Relaxed surfaces of SrBa3Bi2RhIrO10 (C2)

Miller indices refer to the conventional cell with roughly a = 10.5 Å, b = 5.7 Å, c = 19.1 Å, beta = 90.0°. A slab's termination, or an adsorbate's site, needn't be the most stable one. Unless it was free, the lattice is the bulk crystal's, which may come from another functional.

A (001) slab (6 Ba, 4 Bi, 2 Ir, 20 O, 2 Rh and 2 Sr atoms), relaxed in r2SCAN with the first 18 atoms held:
36
Lattice="5.6488 0 0 2.8244 5.2888 0 0 0 33.9831" pbc="T T F"
O 5.674 1.94 12.7
Ba 2.825 2.149 12.705
O 3.928 4.775 12.701
O 7.061 5.034 12.7
Ir 5.623 0.4 14.098
Ba 5.637 3.914 14.675
O 1.724 1.114 14.951
O 2.781 3.999 15.362
O 4.657 1.505 15.647
Bi 2.803 1.985 16.472
O 2.791 0.004 17.518
Sr 5.593 0.004 17.518
Bi 5.627 3.311 18.564
O 7.482 3.791 19.39
O 5.605 1.297 19.675
O 4.549 4.182 20.086
Ba 2.813 1.382 20.362
Ir 2.798 4.896 20.939
O 5.6 5.111 8.05
Sr 2.955 5.173 8.334
Bi 2.837 1.779 8.8
O 4.641 1.478 9.755
O 2.79 3.892 10.203
O 1.666 1.091 10.347
Ba 5.662 3.838 10.709
Rh 5.629 0.37 11.319
O 4.207 0.243 22.305
O 1.08 0.525 22.358
Ba 5.621 3.172 22.39
O 2.853 3.377 22.357
Rh 2.743 4.895 23.741
Ba 2.736 1.36 24.239
O 4.443 4.268 24.74
O 5.371 1.435 24.828
O 7.241 3.67 24.997
Bi 5.565 3.119 26.018

A (201) slab (12 Ba, 8 Bi, 4 Ir, 40 O, 4 Rh and 4 Sr atoms), relaxed in r2SCAN with the first 26 atoms held:
72
Lattice="5.6488 0 0 2.8244 19.9485 0 0 0 26.215" pbc="T T F"
O 4.549 10.644 11.523
Bi 2.809 19.04 11.492
O 1.83 0.002 11.736
Ir 2.798 4.47 11.656
O 2.85 13.033 11.724
O 4.564 0.78 11.929
Ba 5.65 13.084 11.927
O 1.833 10.076 12.085
Rh 2.814 1.774 12.403
O 1.412 3.296 12.658
Bi 5.627 9.407 12.767
O 3.928 3.365 12.907
O 2.781 6.136 12.95
O 5.61 16.124 13
Ba 2.813 15.443 13.11
Ba 5.637 5.497 13.215
O 2.808 18.548 13.683
Sr 5.589 18.548 13.683
Ba 2.813 11.651 14.15
Ba 5.638 1.705 14.255
O 2.785 1.024 14.365
O 5.605 11.012 14.415
O 6.752 13.783 14.458
Bi 2.803 7.741 14.598
O 4.236 13.852 14.707
Rh 5.639 15.374 14.963
O 2.714 14.772 7.927
Ba 5.697 14.164 8.142
Sr 2.899 16.969 8.606
O 5.538 17.488 8.691
Ba 5.604 10.292 9.14
Ba 2.833 0.118 9.32
O 2.741 9.64 9.31
O 3.955 12.417 9.404
O 2.795 19.712 9.384
Bi 5.637 6.306 9.451
O 7.041 12.469 9.624
Rh 2.808 13.995 9.846
O 1.773 5.65 10.202
O 4.538 15.086 10.25
O 7.443 15.764 10.492
O 2.853 2.68 10.571
Ba 5.65 2.726 10.557
Ir 2.796 11.281 10.588
O 5.556 7.965 10.7
O 4.547 5.173 10.779
Bi 5.646 16.753 10.768
Sr 2.78 7.951 10.928
O 4.747 7.261 15.166
O 7.419 16.364 15.399
O 5.632 4.206 15.542
Ba 2.786 4.033 15.569
O 4.634 17.162 15.586
Ir 5.617 12.689 15.739
Bi 2.819 18.069 15.772
O 1.834 6.509 15.859
Sr 5.59 9.312 16.44
Bi 2.742 0.607 16.507
O 4.339 1.804 16.629
O 2.8 9.216 16.586
O 1.708 11.954 16.597
O 1.367 2.041 16.739
Ir 5.646 6.002 16.657
Ba 2.827 14.384 16.823
O 5.685 14.422 16.768
O 4.579 11.573 17.228
Rh 5.528 3.321 17.302
O 4.226 4.879 17.581
O 1.095 4.797 17.803
Bi 2.808 10.814 17.918
O 5.689 7.545 17.988
Ba 2.712 6.752 18.329

A (110) slab (18 Ba, 12 Bi, 6 Ir, 60 O, 6 Rh and 6 Sr atoms), relaxed in r2SCAN with the first 40 atoms held:
108
Lattice="5.9957 0 0 0.0064 19.2367 0 0 0 30.0959" pbc="T T F"
O 4.673 0 12.23
O 4.684 9.619 12.215
Ba 5.89 12.463 12.884
Ba 5.889 16.394 12.883
Bi 0.425 1.054 13.164
Bi 0.431 8.573 13.159
O 2.48 11.49 13.154
O 2.481 17.37 13.15
Ba 0.565 4.805 13.257
O 3.775 4.801 13.369
O 4.232 14.437 13.611
O 1.618 14.437 13.846
O 2.206 2.158 14.089
O 2.218 7.462 14.089
Ir 3.001 13.04 14.526
Rh 2.998 15.838 14.542
O 5.131 1.868 14.568
O 5.13 7.748 14.569
Sr 3.363 0.001 14.683
Sr 3.365 9.619 14.686
Rh 3.687 3.4 14.912
Ir 3.7 6.199 14.9
O 4.499 11.776 15.306
O 4.506 17.08 15.314
O 2.362 4.802 15.467
O 5.034 4.801 15.671
O 1.546 12.187 15.734
O 1.539 16.671 15.747
O 3.274 14.437 15.952
Ba 0.115 14.433 16.217
Bi 0.27 10.665 16.275
Bi 0.27 18.184 16.28
Ba 0.797 2.844 16.57
Ba 0.797 6.776 16.568
O 3.497 2.568 16.795
O 3.505 7.052 16.78
O 2.012 0.001 17.213
O 2.023 9.62 17.198
Ba 3.229 12.464 17.866
Ba 3.228 16.395 17.866
Bi 3.1 1.38 8.003
Bi 3.121 8.213 8.008
O 5.534 11.722 8.201
Ba 2.867 12.386 8.164
Ba 2.924 16.489 8.156
O 5.517 17.151 8.179
O 0.324 4.826 8.383
Ba 3.546 4.775 8.386
O 1.125 14.424 8.714
O 4.363 14.417 8.812
O 4.68 2.083 9.313
O 4.71 7.54 9.345
O 1.624 1.815 9.459
O 1.61 7.789 9.451
Ir 5.79 13.126 9.535
Rh 5.796 15.764 9.547
Sr 5.899 9.725 9.622
Sr 5.894 19.119 9.613
Rh 0.315 3.401 9.867
Ir 0.317 6.203 9.869
O 1.236 11.876 10.327
O 1.246 17.003 10.328
O 1.693 4.809 10.544
O 4.995 4.804 10.532
O 4.212 12.162 10.612
O 4.213 16.719 10.625
O 0.032 14.411 11.119
Bi 2.936 10.631 11.296
Ba 2.8 14.451 11.318
Bi 2.928 18.231 11.299
Ba 3.426 2.805 11.625
Ba 3.418 6.79 11.626
O 0.211 2.581 11.817
O 0.225 7.038 11.802
O 5.828 11.496 18.125
O 5.813 17.33 18.105
Bi 3.648 1.081 18.214
Ba 3.829 4.787 18.229
Bi 3.647 8.534 18.208
O 0.959 4.848 18.39
O 1.647 14.419 18.763
O 5.033 14.424 18.872
O 5.408 2.432 19.03
O 5.415 7.179 19.041
O 2.296 2.217 19.309
O 2.287 7.394 19.302
Ir 0.31 13.019 19.612
Rh 0.292 15.843 19.633
Sr 0.532 0.264 19.892
Sr 0.516 9.391 19.87
Rh 0.817 3.526 20.013
Ir 0.827 6.07 20.023
O 1.794 11.529 20.324
O 1.795 17.312 20.343
O 4.59 12.258 20.494
O 4.581 16.571 20.545
O 5.427 4.813 20.719
O 4.051 0.252 20.754
O 4.063 9.357 20.776
O 2.223 4.83 20.876
O 0.492 14.422 21.006
Ba 3.209 14.433 20.97
O 0.646 2.235 21.437
Ba 3.873 2.737 21.434
Ba 3.869 6.87 21.436
O 0.677 7.377 21.416
Bi 3.379 11.051 21.63
Bi 3.372 17.812 21.636

A (001) slab (12 Ba, 8 Bi, 4 Ir, 40 O, 4 Rh and 4 Sr atoms), relaxed in r2SCAN:
72
Lattice="5.6488 0 0 0 10.5777 0 0 0 35.0367" pbc="T T F"
O 2.699 10.386 7.885
Sr 0.175 10.371 8.185
Bi 2.811 8.45 8.8
Bi 5.629 3.326 9.006
O 4.604 8.946 9.769
O 5.548 1.368 9.904
O 1.584 3.717 10.198
O 1.597 9.446 10.221
O 2.654 6.65 10.323
O 4.414 4.159 10.415
Ba 2.81 1.339 10.649
Ba 5.62 6.636 10.797
Ir 5.596 10.158 11.246
Ir 2.771 4.912 11.418
O 1.109 0.499 12.608
Ba 2.811 8.423 12.555
O 0.016 8.655 12.611
O 4.242 0.266 12.654
Ba 0.017 3.164 12.725
O 2.888 3.352 12.807
O 1.442 5.554 12.837
O 3.968 5.817 12.768
Rh 0.006 10.19 14.038
Rh 2.88 4.904 14.204
Ba 2.827 1.353 14.64
Ba 0.024 6.71 14.701
O 1.729 9.384 14.86
O 4.665 4.244 14.992
O 0.003 1.309 15.242
O 2.841 6.584 15.478
O 4.662 9.112 15.59
O 1.918 3.792 15.739
Bi 2.828 8.624 16.42
Bi 0.042 3.296 16.481
O 2.787 0.131 17.349
Sr 0 0.017 17.418
Sr 2.824 5.272 17.619
O 5.611 5.158 17.688
Bi 2.866 1.993 18.556
Bi 0.003 7.242 18.617
O 4.742 1.497 19.298
O 1.837 6.755 19.447
O 0.016 9.283 19.559
O 2.828 3.979 19.794
O 1.841 1.045 20.045
O 4.554 6.483 20.176
Ba 2.848 9.157 20.335
Ba 0.003 3.936 20.397
Rh 0.055 0.385 20.833
Rh 2.831 5.677 20.999
O 0.063 1.937 22.23
O 4.266 10.313 22.199
Ba 2.842 2.125 22.311
O 1.143 10.049 22.269
O 3.933 4.79 22.428
O 1.417 5.022 22.382
O 2.84 7.211 22.425
Ba 5.636 7.444 22.481
Ir 5.596 0.376 23.619
Ir 2.771 5.708 23.79
Ba 2.796 9.231 24.239
Ba 5.634 3.95 24.388
O 1.589 1.13 24.622
O 5.479 9.216 24.714
O 4.408 1.572 24.839
O 4.421 6.421 24.815
O 2.724 3.921 25.133
O 1.779 6.92 25.267
Bi 2.805 1.963 26.031
Bi 5.635 7.416 26.237
Sr 2.999 5.495 26.852
O 5.523 5.481 27.151

A (001) slab (6 Ba, 4 Bi, 2 Ir, 20 O, 2 Rh and 2 Sr atoms), relaxed in r2SCAN with the first 18 atoms held:
36
Lattice="5.6488 0 0 2.8244 5.2888 0 0 0 33.9908" pbc="T T F"
O 4.236 0.255 12.718
O 1.103 0.514 12.718
Ba 5.65 3.14 12.714
O 2.85 3.349 12.718
Rh 2.814 4.895 14.119
Ba 2.813 1.374 14.676
O 4.564 4.175 14.951
O 5.61 1.3 15.361
O 7.479 3.783 15.651
Bi 5.633 3.307 16.465
O 2.808 0 17.518
Sr 5.589 0 17.518
Bi 2.809 1.982 18.572
O 4.655 1.506 19.386
O 2.785 3.989 19.676
O 1.74 1.113 20.085
Ba 5.638 3.915 20.361
Rh 5.639 0.394 20.918
O 3.139 0.15 8.034
Sr 5.615 0.093 8.36
Bi 5.664 3.511 8.787
O 7.431 3.728 9.858
O 5.568 1.411 10.227
O 4.444 4.33 10.232
Ba 2.824 1.44 10.717
Ir 2.779 4.914 11.339
O 5.674 1.929 22.341
O 3.908 4.774 22.339
O 7.037 5.053 22.286
Ba 2.796 2.126 22.373
Ir 5.561 0.405 23.717
Ba 5.563 3.938 24.235
O 1.604 1.035 24.744
O 2.567 3.867 24.806
O 4.423 1.619 25.004
Bi 2.741 2.186 26.022

A (001) slab (12 Ba, 8 Bi, 4 Ir, 40 O, 4 Rh and 4 Sr atoms), relaxed in r2SCAN with the first 39 atoms held:
72
Lattice="5.6488 0 0 2.8244 5.2888 0 0 0 53.2275" pbc="T T F"
Bi 5.633 3.307 16.465
O 2.808 0 17.518
Sr 5.589 0 17.518
Bi 2.809 1.982 18.572
O 4.655 1.506 19.386
O 2.785 3.989 19.676
O 1.74 1.113 20.085
Ba 5.638 3.915 20.361
Rh 5.639 0.394 20.918
O 5.674 1.94 22.319
Ba 2.825 2.149 22.323
O 3.928 4.775 22.319
O 7.061 5.034 22.319
Ir 5.623 0.4 23.716
Ba 5.637 3.914 24.293
O 1.724 1.114 24.569
O 2.781 3.999 24.98
O 4.657 1.505 25.265
Bi 2.803 1.985 26.091
O 2.791 0.004 27.137
Sr 5.593 0.004 27.137
Bi 5.627 3.311 28.183
O 7.482 3.791 29.008
O 5.605 1.297 29.293
O 4.549 4.182 29.704
Ba 2.813 1.382 29.98
Ir 2.798 4.896 30.557
O 4.236 0.263 31.955
O 1.103 0.521 31.954
Ba 5.65 3.147 31.95
O 2.85 3.356 31.955
Rh 2.814 4.902 33.356
Ba 2.813 1.382 33.912
O 4.564 4.183 34.188
O 5.61 1.307 34.598
O 7.479 3.79 34.888
Bi 5.633 3.314 35.701
O 2.808 0.007 36.755
Sr 5.589 0.007 36.755
O 3.094 0.15 8.024
Sr 5.548 0.098 8.385
Bi 5.602 3.52 8.777
O 7.332 3.737 9.908
O 5.482 1.429 10.246
O 4.349 4.361 10.185
Ba 2.765 1.444 10.738
Ir 2.718 4.928 11.362
Ba 5.602 3.17 12.603
O 1.075 0.521 12.718
O 2.825 3.352 12.717
O 4.209 0.253 12.783
Rh 2.82 4.887 14.145
Ba 2.799 1.382 14.689
O 4.587 4.155 14.921
O 5.629 1.288 15.379
O 7.498 3.779 15.683
Bi 2.811 1.986 37.823
O 4.668 1.509 38.614
O 2.79 4.001 38.914
O 1.754 1.114 39.342
Ba 5.628 3.917 39.59
Rh 5.642 0.402 40.156
O 7.032 5.061 41.518
O 5.671 1.936 41.579
Ba 2.792 2.134 41.623
O 3.903 4.78 41.581
Ir 5.552 0.413 42.955
Ba 5.556 3.948 43.472
O 1.592 1.043 43.989
O 2.556 3.878 44.05
O 4.409 1.631 44.232
Bi 2.733 2.195 45.262

A (001) slab (12 Ba, 8 Bi, 4 Ir, 40 O, 4 Rh and 4 Sr atoms), relaxed in r2SCAN with the first 39 atoms held:
72
Lattice="5.6488 0 0 2.8244 5.2888 0 0 0 53.2198" pbc="T T F"
Bi 2.803 1.985 16.472
O 2.791 0.004 17.518
Sr 5.593 0.004 17.518
Bi 5.627 3.311 18.564
O 7.482 3.791 19.39
O 5.605 1.297 19.675
O 4.549 4.182 20.086
Ba 2.813 1.382 20.362
Ir 2.798 4.896 20.939
O 4.236 0.263 22.336
O 1.103 0.521 22.336
Ba 5.65 3.147 22.332
O 2.85 3.356 22.336
Rh 2.814 4.902 23.737
Ba 2.813 1.382 24.294
O 4.564 4.183 24.57
O 5.61 1.307 24.979
O 7.479 3.79 25.269
Bi 5.633 3.314 26.083
O 2.808 0.007 27.137
Sr 5.589 0.007 27.137
Bi 2.809 1.989 28.19
O 4.655 1.513 29.004
O 2.785 3.996 29.294
O 1.74 1.121 29.704
Ba 5.638 3.922 29.979
Rh 5.639 0.401 30.536
O 5.674 1.947 31.937
Ba 2.825 2.156 31.941
O 3.928 4.783 31.937
O 7.061 5.041 31.937
Ir 5.623 0.407 33.334
Ba 5.637 3.921 33.911
O 1.724 1.121 34.187
O 2.781 4.007 34.598
O 4.657 1.513 34.884
Bi 2.803 1.993 35.709
O 2.791 0.011 36.755
Sr 5.593 0.011 36.755
O 5.903 5.139 8.013
Sr 8.367 5.197 8.379
Bi 2.771 1.771 8.774
O 4.485 1.535 9.903
O 1.513 0.95 10.174
O 2.637 3.865 10.235
Ba 5.58 3.845 10.728
Rh 5.545 0.354 11.346
Ba 2.774 2.12 12.584
O 5.651 1.937 12.701
O 3.899 4.773 12.7
O 7.031 5.036 12.765
Ir 5.629 0.409 14.125
Ba 5.621 3.905 14.686
O 1.749 1.139 14.917
O 2.8 4.011 15.379
O 4.679 1.51 15.682
Bi 5.631 3.322 37.819
O 7.499 3.802 38.618
O 5.61 1.297 38.914
O 4.57 4.199 39.349
Ba 2.804 1.395 39.594
Ir 2.804 4.902 40.179
O 4.204 0.248 41.539
O 1.076 0.533 41.602
Ba 5.618 3.178 41.643
O 2.853 3.384 41.598
Rh 2.735 4.9 42.981
Ba 2.731 1.363 43.478
O 4.431 4.274 43.989
O 5.359 1.437 44.075
O 7.227 3.67 44.226
Bi 5.558 3.123 45.261
